Relaxed point defects in Y2Ni4Al3 (Cmce)

Each is one defect in a periodic cell, named by the atoms that it adds and removes. Nearby atoms may have rearranged, and its site needn't be the most stable one. Unless it was free, the lattice is the bulk crystal's, which may come from another functional.

One Y vacancy (Al24Ni32Y15), relaxed in r2SCAN:
71
Lattice="-10.8151 0 0 -8.1113 7.5551 6.9058 8.1113 7.5551 -6.9058" pbc="T T T"
Ni -4.017 6.542 -5.168
Ni 4.101 6.509 -5.165
Ni 1.322 6.513 -5.145
Ni -1.361 6.551 -5.144
Al -2.703 8.791 -4.386
Y 2.726 9.089 -4.016
Ni -5.162 10.068 -3.489
Ni -0.231 10.077 -3.476
Al -5.383 7.473 -3.38
Al 0.003 7.496 -3.371
Ni -5.378 4.915 -3.267
Ni -0.008 4.923 -3.274
Y 2.714 5.933 -2.806
Y -2.689 6.047 -2.773
Al -2.706 10.813 -2.489
Ni -3.93 8.722 -1.903
Ni -1.476 8.723 -1.907
Al -6.682 11.077 -1.86
Al 1.322 11.072 -1.877
Ni -6.731 8.656 -1.752
Ni 1.369 8.65 -1.749
Al -6.749 3.531 -1.577
Al 1.355 3.527 -1.569
Al -4.033 3.562 -1.576
Al -1.344 3.556 -1.57
Y -2.693 13.286 -0.606
Y -8.097 13.47 -0.64
Y -5.404 6.022 -0.465
Y 0.021 6.029 -0.492
Ni -10.733 12.502 -0.062
Al 0.005 15.052 -0.051
Ni -8.099 4.993 0.048
Ni -2.691 5.037 0.045
Al -8.076 7.673 0.014
Al -2.714 7.682 -0.02
Ni -8.1 10.284 0.021
Ni -2.694 10.35 -0.008
Ni -5.459 12.522 -0.024
Al -5.391 15.072 0.018
Ni -10.808 2.512 0.189
Ni -5.395 2.584 0.206
Y -10.87 9.31 0.454
Y -5.335 9.294 0.465
Y -8.12 1.529 0.706
Y -2.674 1.5 0.685
Ni -12.218 6.603 1.72
Ni -9.395 6.586 1.726
Al -12.12 3.958 1.782
Al -9.501 3.959 1.793
Al -4.007 4.029 1.845
Ni -6.787 6.528 1.793
Ni -4.004 6.549 1.783
Al -6.755 11.618 1.785
Al -4.051 11.639 1.78
Al -12.146 11.673 1.776
Al -9.448 11.652 1.781
Al -6.78 4.023 1.866
Y -13.52 9.211 2.898
Y -8.091 9.186 2.889
Ni -10.816 5.312 3.259
Al -5.39 7.641 3.449
Al -10.813 7.765 3.414
Ni -10.809 10.286 3.446
Ni -5.383 5.099 3.501
Ni -5.394 10.232 3.457
Y -8.216 5.933 4.066
Y -13.401 5.954 4.077
Ni -14.861 8.649 5.239
Ni -12.172 8.677 5.235
Ni -9.464 8.673 5.218
Ni -6.722 8.651 5.225

One Ni vacancy (Al24Ni31Y16), relaxed in r2SCAN:
71
Lattice="-10.8151 0 0 -8.1113 7.5551 6.9058 8.1113 7.5551 -6.9058" pbc="T T T"
Al 2.699 7.556 -6.903
Ni -4.048 6.482 -5.179
Ni -1.352 6.473 -5.179
Ni 1.344 6.482 -5.18
Ni 4.056 6.478 -5.179
Y -2.716 9.121 -4.038
Y 2.71 9.133 -4.023
Al -5.402 7.556 -3.456
Ni 0.001 10.112 -3.529
Ni -5.401 10.169 -3.516
Ni 0.019 4.937 -3.362
Ni -5.417 4.984 -3.387
Al 0.016 7.533 -3.422
Y -2.668 5.968 -2.851
Y 2.693 5.976 -2.842
Al -6.737 3.522 -1.761
Al -4.042 3.523 -1.762
Al -1.37 11.09 -1.769
Al 1.336 11.087 -1.754
Al -1.336 3.532 -1.699
Al 1.37 3.535 -1.684
Ni -6.723 8.638 -1.719
Ni -4.052 8.634 -1.724
Ni -1.341 8.633 -1.733
Ni 1.373 8.602 -1.667
Al -6.773 11.078 -1.691
Al -4.078 11.078 -1.692
Y -5.385 5.965 -0.606
Y -8.147 13.523 -0.602
Y -2.693 13.531 -0.611
Y 0.047 5.961 -0.432
Ni -8.06 4.907 -0.071
Ni -2.707 4.954 -0.082
Ni -5.398 12.539 -0.066
Ni -0.019 12.492 -0.091
Al -8.054 7.51 0.027
Al -2.7 7.567 -0.011
Ni -10.816 2.557 0.076
Ni -5.414 2.614 0.063
Ni -8.141 10.108 0.072
Ni -2.694 10.167 0.078
Y -8.099 1.566 0.585
Y -2.71 1.578 0.57
Y -5.414 9.124 0.608
Y -10.851 9.211 0.554
Al -12.17 4.007 1.718
Al -9.463 3.974 1.726
Al -6.757 4.007 1.735
Al -4.056 4.03 1.726
Ni -12.287 6.454 1.748
Ni -6.639 6.454 1.705
Ni -4.056 6.475 1.726
Al -9.463 11.591 1.726
Al -6.764 11.598 1.693
Al -4.056 11.582 1.726
Al -12.162 11.598 1.76
Y -13.512 9.124 2.845
Y -8.076 9.211 2.899
Al -10.872 7.51 3.426
Ni -10.785 10.108 3.381
Ni -5.417 10.167 3.375
Ni -10.866 4.907 3.523
Ni -5.404 4.954 3.534
Al -5.411 7.567 3.464
Y -8.159 5.961 3.885
Y -13.541 5.965 4.059
Ni -9.484 8.602 5.12
Ni -14.874 8.634 5.176
Ni -12.204 8.638 5.172
Ni -6.771 8.633 5.186
Al -8.128 7.533 6.874

One Al vacancy (Al23Ni32Y16), relaxed in r2SCAN:
71
Lattice="-10.8151 0 0 -8.1113 7.5551 6.9058 8.1113 7.5551 -6.9058" pbc="T T T"
Ni -4.078 6.477 -5.189
Ni -1.352 6.489 -5.179
Ni 1.374 6.477 -5.17
Ni 4.056 6.5 -5.179
Y 2.705 9.193 -4.022
Y -2.635 9.319 -4.027
Al -5.395 7.63 -3.474
Al 0.01 7.608 -3.482
Ni -5.381 10.228 -3.505
Ni -5.422 5.011 -3.417
Ni 0.001 5.023 -3.436
Ni 0.084 10.135 -3.392
Y -2.718 6.043 -2.898
Y 2.711 6.001 -2.868
Al -1.365 3.54 -1.857
Al -6.769 3.516 -1.81
Al -4.068 3.528 -1.816
Al 1.326 3.529 -1.823
Ni -6.752 8.617 -1.702
Ni -4.031 8.631 -1.735
Ni -1.347 8.631 -1.716
Ni 1.374 8.607 -1.686
Al -6.747 11.083 -1.637
Al -4.046 11.071 -1.643
Al -1.326 11.084 -1.63
Al 1.365 11.095 -1.596
Y -5.432 5.912 -0.579
Y 0.002 5.944 -0.644
Y -8.097 13.599 -0.555
Y -2.711 13.556 -0.585
Ni -0.084 2.58 -0.061
Ni -8.125 4.891 -0.084
Ni -2.722 4.924 -0.135
Al -10.825 0.053 0.029
Al -5.42 0.075 0.022
Al -8.115 7.494 0.024
Al -2.707 7.51 -0.016
Ni -5.394 12.566 -0.036
Ni -0.001 12.579 -0.017
Ni -5.434 2.672 0.052
Ni -8.104 10.06 0.108
Ni -2.697 10.1 0.109
Y -2.705 1.638 0.569
Y -8.18 1.764 0.574
Y -10.828 9.069 0.619
Y -5.397 9.087 0.6
Al -12.056 4.074 1.607
Al -4.056 4.052 1.726
Ni -9.463 6.271 1.726
Ni -12.159 6.457 1.706
Ni -6.767 6.457 1.747
Ni -4.056 6.469 1.726
Al -12.166 11.556 1.736
Al -9.463 11.55 1.726
Al -6.76 11.556 1.717
Al -4.056 11.564 1.726
Al -6.87 4.074 1.846
Y -8.099 9.069 2.834
Y -13.53 9.087 2.853
Ni -10.822 10.06 3.345
Ni -5.415 10.1 3.344
Al -10.811 7.494 3.429
Ni -10.801 4.891 3.537
Al -5.404 7.51 3.469
Ni -5.39 4.924 3.588
Y -13.495 5.912 4.032
Y -8.114 5.944 4.097
Ni -9.486 8.607 5.139
Ni -14.896 8.631 5.188
Ni -12.175 8.617 5.155
Ni -6.765 8.631 5.169
